Relaxed structures: Pm-3m RuAl(110) on Fm-3m Au(111)

6 cells of RuAl(110) on 10 of Au(111), with [1-11] along [1-21]; the film is strained by −0.4% and −2.4% in the plane and +1.1% along its normal. The learned potential PET-MAD placed the film on the substrate, for up to three pairs of terminations. DFT then relaxed up to 6 Å on each side of the interface, with the rest of the substrate held and the rest of the film rigid, and the same atoms of each slab alone.

The interface (36 Al, 50 Au and 36 Ru atoms), relaxed in r2SCAN+rVV10:
122
Lattice="0 5.0357 0 -14.5368 0 0 0 0 35.84" pbc="T T F"
Au -14.535 1.676 6.654
Au -11.628 1.676 6.654
Au -8.721 1.676 6.654
Au -5.813 1.676 6.654
Au -2.906 1.676 6.654
Au -13.082 4.194 6.654
Au -10.174 4.194 6.654
Au -7.267 4.194 6.654
Au -4.36 4.194 6.654
Au -1.452 4.194 6.654
Au -13.083 2.514 9.082
Au -10.176 2.514 9.082
Au -7.268 2.514 9.082
Au -4.361 2.514 9.082
Au -1.454 2.514 9.082
Au -11.629 5.032 9.082
Au -8.722 5.032 9.082
Au -5.814 5.032 9.082
Au -2.907 5.032 9.082
Au 0 5.032 9.082
Au -13.083 0.839 11.454
Au -10.176 0.839 11.454
Au -7.268 0.839 11.454
Au -4.361 0.839 11.454
Au -1.454 0.839 11.454
Au -11.629 3.357 11.454
Au -8.722 3.357 11.454
Au -5.815 3.357 11.454
Au -2.907 3.357 11.454
Au 0 3.357 11.454
Au -0.019 1.716 13.744
Au -5.837 1.625 13.843
Au -2.878 1.62 13.814
Au -11.6 1.724 13.833
Au -4.386 4.13 13.812
Au -1.458 4.135 13.809
Au -13.046 4.282 13.764
Au -8.724 1.717 13.864
Au -10.175 4.247 13.851
Au -7.283 4.191 13.872
Au -13.175 2.65 16.032
Au -14.513 0.145 16.058
Au -4.234 2.238 16.15
Au -2.875 4.841 16.144
Au -8.72 0.051 16.238
Au -10.225 2.624 16.249
Au -11.664 0.109 16.328
Au -7.206 2.458 16.28
Au -5.747 4.838 16.29
Au -1.407 2.535 16.472
Ru -10.045 1.024 18.522
Ru -2.705 1.101 18.532
Ru -12.279 2.631 18.511
Ru -5.273 2.82 18.516
Ru -7.467 4.302 18.533
Ru -0.318 4.287 18.547
Al -2.786 3.6 18.616
Al -12.466 0.102 18.726
Al -5.08 0.313 18.696
Al -7.633 1.758 18.693
Al -0.211 1.778 18.652
Al -9.905 3.577 18.657
Al -8.769 0.169 20.687
Al -1.507 0.177 20.655
Ru -13.616 0.999 20.727
Ru -6.352 1.03 20.718
Al -11.188 1.837 20.73
Al -3.933 1.886 20.67
Ru -8.773 2.69 20.717
Ru -1.505 2.695 20.701
Al -13.605 3.506 20.663
Ru -11.182 4.354 20.719
Ru -3.927 4.392 20.709
Al -6.352 3.547 20.764
Al -12.399 0.173 22.839
Al -5.136 0.175 22.835
Ru -9.978 1.01 22.826
Ru -2.714 1.018 22.808
Al -7.559 1.866 22.839
Al -0.299 1.857 22.833
Ru -12.412 2.693 22.823
Ru -5.125 2.691 22.83
Al -9.982 3.527 22.841
Al -2.709 3.538 22.827
Ru -7.566 4.386 22.832
Ru -0.29 4.374 22.805
Al -8.771 0.178 24.947
Al -1.502 0.178 24.947
Al -11.194 1.856 24.947
Al -3.925 1.856 24.947
Al -13.616 3.535 24.947
Al -6.348 3.535 24.947
Ru -13.615 1.017 24.962
Ru -6.347 1.017 24.962
Ru -8.77 2.696 24.962
Ru -1.501 2.696 24.962
Ru -11.193 4.374 24.962
Ru -3.924 4.374 24.962
Al -12.406 0.176 27.084
Al -5.137 0.176 27.084
Ru -9.983 1.014 27.053
Ru -2.714 1.014 27.053
Al -7.56 1.855 27.084
Al -0.292 1.855 27.084
Ru -12.406 2.693 27.053
Ru -5.137 2.693 27.053
Al -9.983 3.533 27.084
Al -2.715 3.533 27.084
Ru -7.56 4.371 27.053
Ru -0.292 4.371 27.053
Al -8.771 0.175 29.147
Al -1.503 0.175 29.147
Al -11.194 1.853 29.147
Al -3.926 1.853 29.147
Al -13.617 3.532 29.147
Al -6.348 3.532 29.147
Ru -13.617 1.013 29.184
Ru -6.348 1.013 29.184
Ru -8.771 2.692 29.184
Ru -1.502 2.692 29.184
Ru -11.194 4.37 29.184
Ru -3.925 4.37 29.184

The strained slab of Pm-3m RuAl(110) alone (36 Al and 36 Ru atoms), relaxed in r2SCAN+rVV10:
72
Lattice="0 5.0357 0 -14.5368 0 0 0 0 24" pbc="T T F"
Al -12.404 0.194 6.72
Al -5.136 0.194 6.72
Ru -9.982 1.034 6.704
Ru -2.713 1.034 6.704
Al -7.559 1.873 6.72
Al -0.29 1.873 6.72
Ru -12.404 2.712 6.704
Ru -5.136 2.712 6.704
Al -9.982 3.551 6.72
Al -2.713 3.551 6.72
Ru -7.559 4.391 6.704
Ru -0.29 4.391 6.704
Al -8.771 0.194 8.813
Al -1.502 0.194 8.813
Ru -13.616 1.033 8.828
Ru -6.348 1.033 8.828
Al -11.193 1.873 8.813
Al -3.925 1.873 8.813
Ru -8.771 2.712 8.828
Ru -1.502 2.712 8.828
Al -13.616 3.551 8.813
Al -6.348 3.551 8.813
Ru -11.193 4.39 8.828
Ru -3.925 4.39 8.828
Al -12.404 0.195 10.937
Al -5.136 0.195 10.937
Ru -9.982 1.034 10.929
Ru -2.713 1.034 10.929
Al -7.559 1.873 10.937
Al -0.29 1.873 10.937
Ru -12.404 2.712 10.929
Ru -5.136 2.712 10.929
Al -9.981 3.552 10.937
Al -2.713 3.552 10.937
Ru -7.559 4.391 10.929
Ru -0.29 4.391 10.929
Al -8.77 0.195 13.05
Al -1.502 0.195 13.05
Ru -13.615 1.035 13.066
Ru -6.346 1.035 13.066
Al -11.193 1.874 13.05
Al -3.925 1.874 13.05
Ru -8.769 2.713 13.066
Ru -1.501 2.713 13.066
Al -13.616 3.553 13.05
Al -6.348 3.553 13.05
Ru -11.192 4.392 13.066
Ru -3.924 4.392 13.066
Al -12.405 0.194 15.187
Al -5.137 0.194 15.187
Ru -9.982 1.032 15.157
Ru -2.714 1.032 15.157
Al -7.56 1.872 15.187
Al -0.291 1.872 15.187
Ru -12.405 2.71 15.157
Ru -5.137 2.71 15.157
Al -9.982 3.551 15.187
Al -2.714 3.551 15.187
Ru -7.559 4.389 15.157
Ru -0.291 4.389 15.157
Al -8.771 0.193 17.25
Al -1.502 0.193 17.25
Ru -13.616 1.031 17.288
Ru -6.348 1.031 17.288
Al -11.194 1.871 17.25
Al -3.925 1.871 17.25
Ru -8.77 2.709 17.288
Ru -1.502 2.709 17.288
Al -13.616 3.55 17.25
Al -6.348 3.55 17.25
Ru -11.193 4.388 17.288
Ru -3.925 4.388 17.288
